Relaxed surfaces of MgZnTeSe (R3m)

Miller indices refer to the conventional cell with roughly a = 4.3 Å, c = 21.1 Å. A slab's termination, or an adsorbate's site, needn't be the most stable one. Unless it was free, the lattice is the bulk crystal's, which may come from another functional.

A (01-18) slab (7 Mg, 7 Se, 7 Te and 7 Zn atoms), relaxed in r2SCAN with the first 12 atoms held:
28
Lattice="4.279 0 0 0 12.0939 0 0 0 27.3419" pbc="T T F"
Zn 0 11.924 11.433
Te 2.14 1.37 11.473
Mg 0 6.021 11.637
Se 2.14 7.474 11.553
Zn 2.14 8.896 13.569
Te 0 10.436 13.609
Se 0 4.446 13.689
Mg 2.14 2.993 13.773
Zn 0 5.868 15.705
Te 2.14 7.408 15.745
Se 2.14 1.418 15.826
Mg 0 12.059 15.909
Te 2.14 7.61 7.002
Se 2.14 1.448 7.195
Zn 0 6.378 7.714
Mg 0 0.322 7.843
Zn 2.14 2.816 9.191
Te 0 4.379 9.35
Mg 2.14 8.999 9.427
Se 0 10.456 9.459
Zn 2.14 2.762 17.924
Te 0 4.323 17.869
Se 0 10.486 17.946
Mg 2.14 9.033 18.087
Zn 0 0.209 19.511
Mg 0 6.432 19.64
Te 2.14 1.436 20.219
Se 2.14 7.603 20.181

A (11-20) slab (7 Mg, 7 Se, 7 Te and 7 Zn atoms), relaxed in r2SCAN:
28
Lattice="7.3967 0 0 -2.4755 6.9859 0 0 0 27.1571" pbc="T T F"
Te 2.188 6.067 6.901
Se -0.13 2.601 7.114
Zn 1.944 3.622 7.642
Mg 7.064 0.166 7.682
Zn 1.091 6.834 9.165
Te 3.577 2.498 9.298
Mg -1.183 3.463 9.265
Se -1.258 6.042 9.352
Se -0.04 2.552 11.433
Zn 2.291 3.371 11.445
Te 2.335 6.017 11.396
Mg -2.397 6.952 11.485
Te 3.575 2.517 13.579
Mg -1.164 3.448 13.579
Se -1.237 6.03 13.579
Zn 1.09 6.863 13.579
Se -0.04 2.552 15.724
Zn 2.291 3.371 15.712
Mg -2.397 6.952 15.672
Te 2.335 6.017 15.761
Se -1.258 6.042 17.805
Te 3.577 2.498 17.859
Mg -1.183 3.463 17.892
Zn 1.091 6.834 17.992
Mg 7.064 0.166 19.475
Zn 1.944 3.622 19.515
Se -0.13 2.601 20.043
Te 2.188 6.067 20.256

A (10-14) slab (5 Mg, 5 Se, 5 Te and 5 Zn atoms), relaxed in r2SCAN with the first 10 atoms held:
20
Lattice="4.279 0 0 0 8.5452 0 0 0 29.2929" pbc="T T F"
Se 2.14 8.46 11.61
Te 2.14 4.108 11.667
Mg 0 0.002 13.063
Zn 0 4.071 13.207
Se 0 2.058 14.633
Te 0 6.25 14.69
Mg 2.14 2.144 16.086
Zn 2.14 6.213 16.23
Se 2.14 4.201 17.657
Te 2.14 8.393 17.714
Zn 0 8.394 8.424
Te 0 2.261 8.541
Se 0 6.161 8.59
Mg 2.14 6.348 10.067
Zn 2.14 1.962 10.155
Zn 0 8.417 19.163
Mg 0 4.251 19.287
Se 0 6.514 20.756
Te 0 1.772 20.96
Mg 2.14 8.226 21.032
